Relaxed structures from a DFT study of W(CH3C(CH2)(CH3)N)((CH3)3CN) adsorbed on Si-terminated tetragonal WSi2(112)

They can include metastable forms and reference structures, such as a clean host or a free molecule. Learned potentials proposed many of the starting structures, and made any amorphous part.

A slab (C8H17N2Si80W33), relaxed in rev-vdW-DF2 with the first 64 atoms held:
140
Lattice="12.8777 0 0 -0.055 12.8776 0 0 0 27.5" pbc="T T F"
Si 3.079 3.092 6
Si 9.518 3.092 6
Si 6.285 6.311 6
Si 12.723 6.311 6
Si 3.051 9.531 6
Si 9.49 9.531 6
Si 6.257 12.75 6
Si 12.696 12.75 6
Si 5.51 2.3 6.67
Si 11.949 2.3 6.67
Si 2.277 5.519 6.67
Si 8.715 5.519 6.67
Si 5.482 8.739 6.67
Si 11.921 8.739 6.67
Si 2.249 11.958 6.67
Si 8.688 11.958 6.67
W 1.479 1.485 7.322
W 7.918 1.485 7.322
W 4.685 4.705 7.322
W 11.123 4.705 7.322
W 1.451 7.924 7.322
W 7.89 7.924 7.322
W 4.657 11.144 7.322
W 11.096 11.144 7.322
Si 3.887 0.671 7.973
Si 10.326 0.671 7.973
Si 0.654 3.89 7.973
Si 7.093 3.89 7.973
Si 3.86 7.109 7.973
Si 10.299 7.109 7.973
Si 0.626 10.329 7.973
Si 7.065 10.329 7.973
Si 3.085 3.098 8.643
Si 9.524 3.098 8.643
Si 6.29 6.317 8.643
Si 12.729 6.317 8.643
Si 3.057 9.537 8.643
Si 9.496 9.537 8.643
Si 6.263 12.756 8.643
Si 12.702 12.756 8.643
W 5.493 2.283 9.294
W 11.932 2.283 9.294
W 2.26 5.503 9.294
W 8.699 5.503 9.294
W 5.465 8.722 9.294
W 11.904 8.722 9.294
W 2.232 11.941 9.294
W 8.671 11.941 9.294
Si 1.462 1.469 9.946
Si 7.901 1.469 9.946
Si 4.668 4.688 9.946
Si 11.107 4.688 9.946
Si 1.435 7.907 9.946
Si 7.874 7.907 9.946
Si 4.64 11.127 9.946
Si 11.079 11.127 9.946
Si 3.893 0.676 10.616
Si 10.332 0.676 10.616
Si 0.66 3.896 10.616
Si 7.099 3.896 10.616
Si 3.866 7.115 10.616
Si 10.304 7.115 10.616
Si 0.632 10.335 10.616
Si 7.071 10.335 10.616
W 6.253 12.743 11.248
W 3.086 3.089 11.284
W 9.513 3.085 11.277
W 6.283 6.318 11.273
W 12.731 6.31 11.264
W 3.049 9.529 11.267
W 9.487 9.543 11.288
W 12.695 12.745 11.265
Si 5.507 2.292 11.89
Si 11.952 2.295 11.89
Si 2.278 5.517 11.879
Si 8.714 5.513 11.882
Si 5.475 8.733 11.875
Si 11.92 8.738 11.882
Si 2.234 11.958 11.88
Si 8.674 11.959 11.86
Si 7.888 1.46 12.604
Si 4.62 11.091 12.737
Si 1.451 1.453 12.798
Si 4.684 4.675 12.766
Si 11.12 4.707 12.755
Si 1.436 7.899 12.76
Si 7.881 7.889 12.765
Si 11.084 11.132 12.764
W 7.136 3.887 13.141
W 3.921 0.69 13.189
W 10.327 0.699 13.182
W 0.686 3.926 13.173
W 3.904 7.135 13.188
W 10.322 7.129 13.183
W 0.648 10.366 13.195
W 7.081 10.36 13.181
Si 6.217 12.683 13.844
Si 3.083 3.073 13.898
Si 9.544 3.096 13.885
Si 6.323 6.238 13.888
Si 12.725 6.288 13.887
Si 3.056 9.484 13.891
Si 9.485 9.494 13.898
Si 12.675 12.739 13.89
Si 12.054 2.322 14.406
Si 2.388 5.511 14.381
Si 5.672 8.666 14.371
Si 12.011 8.717 14.373
Si 2.439 11.88 14.38
Si 5.639 2.207 14.459
Si 8.856 5.454 14.525
Si 8.827 11.887 14.451
W 7.976 1.644 15.319
N 8.493 12.733 15.991
H 6.207 4.787 16.368
C 8.98 5.264 16.432
N 8.162 2.928 16.528
H 10.057 5.064 16.594
H 9.778 10.402 16.777
H 8.781 6.253 16.884
H 10.991 12.585 17.041
H 8.017 10.299 17.075
C 8.14 4.2 17.205
C 6.679 4.658 17.353
C 8.955 10.765 17.414
C 8.855 12.295 17.37
C 10.265 0.041 17.741
H 10.206 1.138 17.697
H 6.103 3.909 17.916
H 6.637 5.616 17.893
H 6.792 12.317 18.066
H 7.719 0.975 18.323
C 7.762 12.759 18.342
H 9.157 10.432 18.443
H 9.794 3.631 18.512
C 8.764 4.005 18.601
H 10.501 12.62 18.76
H 8.784 4.962 19.142
H 8.177 3.283 19.188
H 8.011 12.445 19.367

A slab (C8H17N2Si80W33), relaxed in rev-vdW-DF2 with the first 64 atoms held:
140
Lattice="12.8777 0 0 -0.055 12.8776 0 0 0 27.5" pbc="T T F"
Si 3.079 3.092 6
Si 9.518 3.092 6
Si 6.285 6.311 6
Si 12.723 6.311 6
Si 3.051 9.531 6
Si 9.49 9.531 6
Si 6.257 12.75 6
Si 12.696 12.75 6
Si 5.51 2.3 6.67
Si 11.949 2.3 6.67
Si 2.277 5.519 6.67
Si 8.715 5.519 6.67
Si 5.482 8.739 6.67
Si 11.921 8.739 6.67
Si 2.249 11.958 6.67
Si 8.688 11.958 6.67
W 1.479 1.485 7.322
W 7.918 1.485 7.322
W 4.685 4.705 7.322
W 11.123 4.705 7.322
W 1.451 7.924 7.322
W 7.89 7.924 7.322
W 4.657 11.144 7.322
W 11.096 11.144 7.322
Si 3.887 0.671 7.973
Si 10.326 0.671 7.973
Si 0.654 3.89 7.973
Si 7.093 3.89 7.973
Si 3.86 7.109 7.973
Si 10.299 7.109 7.973
Si 0.626 10.329 7.973
Si 7.065 10.329 7.973
Si 3.085 3.098 8.643
Si 9.524 3.098 8.643
Si 6.29 6.317 8.643
Si 12.729 6.317 8.643
Si 3.057 9.537 8.643
Si 9.496 9.537 8.643
Si 6.263 12.756 8.643
Si 12.702 12.756 8.643
W 5.493 2.283 9.294
W 11.932 2.283 9.294
W 2.26 5.503 9.294
W 8.699 5.503 9.294
W 5.465 8.722 9.294
W 11.904 8.722 9.294
W 2.232 11.941 9.294
W 8.671 11.941 9.294
Si 1.462 1.469 9.946
Si 7.901 1.469 9.946
Si 4.668 4.688 9.946
Si 11.107 4.688 9.946
Si 1.435 7.907 9.946
Si 7.874 7.907 9.946
Si 4.64 11.127 9.946
Si 11.079 11.127 9.946
Si 3.893 0.676 10.616
Si 10.332 0.676 10.616
Si 0.66 3.896 10.616
Si 7.099 3.896 10.616
Si 3.866 7.115 10.616
Si 10.304 7.115 10.616
Si 0.632 10.335 10.616
Si 7.071 10.335 10.616
W 12.719 6.305 11.249
W 3.076 3.105 11.29
W 9.515 3.09 11.267
W 6.285 6.306 11.265
W 3.046 9.525 11.278
W 9.498 9.528 11.284
W 6.265 12.749 11.264
W 12.695 12.756 11.272
Si 5.508 2.3 11.881
Si 11.941 2.293 11.874
Si 2.263 5.521 11.856
Si 8.7 5.519 11.88
Si 5.486 8.735 11.89
Si 11.918 8.731 11.891
Si 2.248 11.952 11.881
Si 8.69 11.956 11.879
Si 1.422 7.9 12.608
Si 11.085 4.652 12.736
Si 1.469 1.452 12.765
Si 7.903 1.46 12.759
Si 4.672 4.694 12.767
Si 7.863 7.892 12.798
Si 4.653 11.146 12.757
Si 11.096 11.114 12.767
W 0.669 10.325 13.143
W 3.91 0.691 13.183
W 10.37 0.696 13.187
W 0.668 3.921 13.178
W 7.115 3.927 13.195
W 3.862 7.139 13.18
W 10.333 7.128 13.191
W 7.098 10.364 13.173
Si 12.683 6.242 13.847
Si 9.521 3.047 13.89
Si 3.073 3.058 13.905
Si 6.262 6.302 13.889
Si 3.078 9.538 13.889
Si 9.495 9.511 13.897
Si 6.259 12.725 13.887
Si 12.732 12.681 13.885
Si 12.123 2.24 14.37
Si 5.603 2.273 14.372
Si 8.898 5.446 14.381
Si 2.402 5.459 14.435
Si 5.581 8.769 14.408
Si 8.801 11.948 14.382
Si 12.054 8.64 14.463
Si 2.371 11.906 14.523
W 1.517 8.089 15.335
N 2.1 6.304 15.992
H 12.581 11.222 16.323
C 2.481 11.722 16.429
H 4.218 4.676 16.502
N 1.674 9.385 16.533
H 3.555 11.519 16.604
H 1.857 3.712 16.747
H 2.28 12.713 16.875
H 4.573 6.314 17.115
C 1.631 10.664 17.197
C 3.98 5.404 17.296
C 2.478 5.737 17.314
C 0.164 11.114 17.316
C 1.65 4.46 17.529
H 0.574 4.687 17.504
H 0.108 12.08 17.839
H 12.464 10.37 17.884
H 4.284 4.969 18.259
H 2.791 7.643 18.313
C 2.189 6.734 18.434
H 1.127 7.022 18.439
H 1.896 4.014 18.505
H 3.264 10.132 18.546
C 2.227 10.494 18.608
H 2.226 11.461 19.132
H 1.636 9.776 19.194
H 2.433 6.278 19.405

A slab (C8H17N2Si80W33), relaxed in rev-vdW-DF2 with the first 64 atoms held:
140
Lattice="12.8777 0 0 -0.055 12.8776 0 0 0 27.5" pbc="T T F"
Si 3.079 3.092 6
Si 9.518 3.092 6
Si 6.285 6.311 6
Si 12.723 6.311 6
Si 3.051 9.531 6
Si 9.49 9.531 6
Si 6.257 12.75 6
Si 12.696 12.75 6
Si 5.51 2.3 6.67
Si 11.949 2.3 6.67
Si 2.277 5.519 6.67
Si 8.715 5.519 6.67
Si 5.482 8.739 6.67
Si 11.921 8.739 6.67
Si 2.249 11.958 6.67
Si 8.688 11.958 6.67
W 1.479 1.485 7.322
W 7.918 1.485 7.322
W 4.685 4.705 7.322
W 11.123 4.705 7.322
W 1.451 7.924 7.322
W 7.89 7.924 7.322
W 4.657 11.144 7.322
W 11.096 11.144 7.322
Si 3.887 0.671 7.973
Si 10.326 0.671 7.973
Si 0.654 3.89 7.973
Si 7.093 3.89 7.973
Si 3.86 7.109 7.973
Si 10.299 7.109 7.973
Si 0.626 10.329 7.973
Si 7.065 10.329 7.973
Si 3.085 3.098 8.643
Si 9.524 3.098 8.643
Si 6.29 6.317 8.643
Si 12.729 6.317 8.643
Si 3.057 9.537 8.643
Si 9.496 9.537 8.643
Si 6.263 12.756 8.643
Si 12.702 12.756 8.643
W 5.493 2.283 9.294
W 11.932 2.283 9.294
W 2.26 5.503 9.294
W 8.699 5.503 9.294
W 5.465 8.722 9.294
W 11.904 8.722 9.294
W 2.232 11.941 9.294
W 8.671 11.941 9.294
Si 1.462 1.469 9.946
Si 7.901 1.469 9.946
Si 4.668 4.688 9.946
Si 11.107 4.688 9.946
Si 1.435 7.907 9.946
Si 7.874 7.907 9.946
Si 4.64 11.127 9.946
Si 11.079 11.127 9.946
Si 3.893 0.676 10.616
Si 10.332 0.676 10.616
Si 0.66 3.896 10.616
Si 7.099 3.896 10.616
Si 3.866 7.115 10.616
Si 10.304 7.115 10.616
Si 0.632 10.335 10.616
Si 7.071 10.335 10.616
W 3.045 9.527 11.249
W 3.074 3.092 11.265
W 9.516 3.099 11.264
W 6.281 6.319 11.284
W 12.721 6.309 11.267
W 9.496 9.53 11.272
W 6.251 12.745 11.278
W 12.708 12.747 11.29
Si 5.505 2.304 11.89
Si 11.948 2.299 11.881
Si 2.277 5.505 11.88
Si 8.713 5.521 11.879
Si 5.474 8.736 11.891
Si 11.914 8.731 11.874
Si 2.25 11.945 11.856
Si 8.681 11.957 11.881
Si 4.633 11.114 12.608
Si 1.399 7.886 12.736
Si 1.468 1.473 12.767
Si 7.92 1.481 12.756
Si 4.653 4.677 12.798
Si 11.098 4.69 12.759
Si 7.86 7.924 12.767
Si 11.062 11.134 12.765
W 7.061 10.372 13.143
W 3.916 0.673 13.18
W 10.346 0.694 13.183
W 0.691 3.912 13.195
W 7.129 3.923 13.172
W 3.878 7.144 13.191
W 10.324 7.154 13.187
W 0.657 10.343 13.178
Si 2.982 9.49 13.847
Si 3.07 3.07 13.889
Si 9.493 3.094 13.887
Si 6.265 6.316 13.897
Si 12.678 6.315 13.89
Si 9.421 9.567 13.885
Si 12.662 12.744 13.905
Si 6.264 12.777 13.888
Si 5.538 2.4 14.408
Si 11.921 2.393 14.372
Si 8.705 5.633 14.382
Si 2.202 5.703 14.381
Si 11.859 8.913 14.37
Si 2.187 12.084 14.434
Si 5.383 8.873 14.463
Si 8.634 12.081 14.522
W 4.821 11.211 15.335
N 3.035 11.791 15.992
H 7.962 9.413 16.326
C 8.45 12.192 16.429
H 1.436 1.016 16.486
N 6.116 11.375 16.533
H 8.297 0.388 16.602
H 0.449 11.521 16.754
H 9.442 11.995 16.874
H 3.07 1.398 17.092
C 7.395 11.338 17.197
C 2.169 0.795 17.28
C 7.851 9.874 17.318
C 2.467 12.174 17.311
H 1.442 10.26 17.523
C 1.2 11.333 17.537
H 8.818 9.823 17.842
H 7.109 9.294 17.887
H 1.732 1.101 18.242
H 4.371 12.521 18.302
H 3.77 10.851 18.448
C 3.469 11.909 18.432
H 6.912 0.094 18.544
H 0.752 11.583 18.511
C 7.222 11.936 18.608
H 8.189 11.938 19.133
H 6.506 11.343 19.194
H 3.013 12.158 19.401

A slab (C8H17N2Si80W33), relaxed in rev-vdW-DF2 with the first 64 atoms held:
140
Lattice="12.8777 0 0 -0.055 12.8776 0 0 0 27.5" pbc="T T F"
Si 3.079 3.092 6
Si 9.518 3.092 6
Si 6.285 6.311 6
Si 12.723 6.311 6
Si 3.051 9.531 6
Si 9.49 9.531 6
Si 6.257 12.75 6
Si 12.696 12.75 6
Si 5.51 2.3 6.67
Si 11.949 2.3 6.67
Si 2.277 5.519 6.67
Si 8.715 5.519 6.67
Si 5.482 8.739 6.67
Si 11.921 8.739 6.67
Si 2.249 11.958 6.67
Si 8.688 11.958 6.67
W 1.479 1.485 7.322
W 7.918 1.485 7.322
W 4.685 4.705 7.322
W 11.123 4.705 7.322
W 1.451 7.924 7.322
W 7.89 7.924 7.322
W 4.657 11.144 7.322
W 11.096 11.144 7.322
Si 3.887 0.671 7.973
Si 10.326 0.671 7.973
Si 0.654 3.89 7.973
Si 7.093 3.89 7.973
Si 3.86 7.109 7.973
Si 10.299 7.109 7.973
Si 0.626 10.329 7.973
Si 7.065 10.329 7.973
Si 3.085 3.098 8.643
Si 9.524 3.098 8.643
Si 6.29 6.317 8.643
Si 12.729 6.317 8.643
Si 3.057 9.537 8.643
Si 9.496 9.537 8.643
Si 6.263 12.756 8.643
Si 12.702 12.756 8.643
W 5.493 2.283 9.294
W 11.932 2.283 9.294
W 2.26 5.503 9.294
W 8.699 5.503 9.294
W 5.465 8.722 9.294
W 11.904 8.722 9.294
W 2.232 11.941 9.294
W 8.671 11.941 9.294
Si 1.462 1.469 9.946
Si 7.901 1.469 9.946
Si 4.668 4.688 9.946
Si 11.107 4.688 9.946
Si 1.435 7.907 9.946
Si 7.874 7.907 9.946
Si 4.64 11.127 9.946
Si 11.079 11.127 9.946
Si 3.893 0.676 10.616
Si 10.332 0.676 10.616
Si 0.66 3.896 10.616
Si 7.099 3.896 10.616
Si 3.866 7.115 10.616
Si 10.304 7.115 10.616
Si 0.632 10.335 10.616
Si 7.071 10.335 10.616
W 3.083 3.093 11.289
W 9.513 3.088 11.27
W 6.293 6.299 11.26
W 12.72 6.314 11.277
W 3.044 9.523 11.311
W 9.491 9.532 11.253
W 6.254 12.747 11.273
W 12.691 12.755 11.266
Si 5.506 2.297 11.878
Si 11.937 2.304 11.882
Si 2.248 5.53 11.868
Si 8.716 5.521 11.876
Si 5.489 8.73 11.874
Si 11.928 8.724 11.89
Si 2.229 11.952 11.881
Si 8.688 11.956 11.874
Si 1.433 7.906 12.64
Si 7.906 1.462 12.741
Si 4.689 4.684 12.744
Si 4.647 11.12 12.712
Si 1.447 1.448 12.75
Si 11.108 4.673 12.76
Si 7.864 7.877 12.78
Si 11.076 11.113 12.757
W 3.897 7.126 13.143
W 3.923 0.693 13.193
W 10.361 0.692 13.188
W 0.671 3.925 13.177
W 7.122 3.928 13.189
W 10.334 7.147 13.187
W 0.639 10.339 13.2
W 7.094 10.367 13.178
Si 9.426 9.518 13.82
Si 3.063 3.004 13.883
Si 9.534 3.057 13.888
Si 6.284 6.3 13.882
Si 12.702 6.314 13.947
Si 6.252 12.72 13.884
Si 12.704 12.705 13.885
Si 3.036 9.448 14.047
Si 5.701 2.241 14.379
Si 12.154 2.234 14.386
Si 2.619 5.304 14.41
Si 8.912 5.467 14.372
Si 5.552 8.774 14.364
Si 2.431 11.884 14.357
Si 8.726 12.028 14.389
Si 11.716 9.04 14.566
W 1.591 7.72 15.277
N 2.407 6.078 15.995
C 11.317 9.244 16.441
H 0.327 11.234 16.455
N 0.7 8.535 16.572
H 10.681 10.132 16.595
H 3.04 3.462 16.728
H 10.723 8.356 16.717
H 0.649 4.229 16.902
H 4.381 4.6 17.053
C 12.601 9.317 17.292
C 3.378 4.282 17.381
C 2.394 5.46 17.352
C 0.223 10.761 17.441
H 0.263 5.803 17.644
C 0.973 4.963 17.655
H 1.203 10.779 17.941
H 12.385 11.345 18.039
H 3.865 6.849 18.15
H 2.176 7.385 18.35
H 3.458 3.884 18.403
C 2.841 6.512 18.373
H 0.941 4.485 18.646
H 12.067 7.646 18.593
C 12.377 8.696 18.682
H 11.585 9.25 19.207
H 0.417 8.745 19.287
H 2.826 6.084 19.386
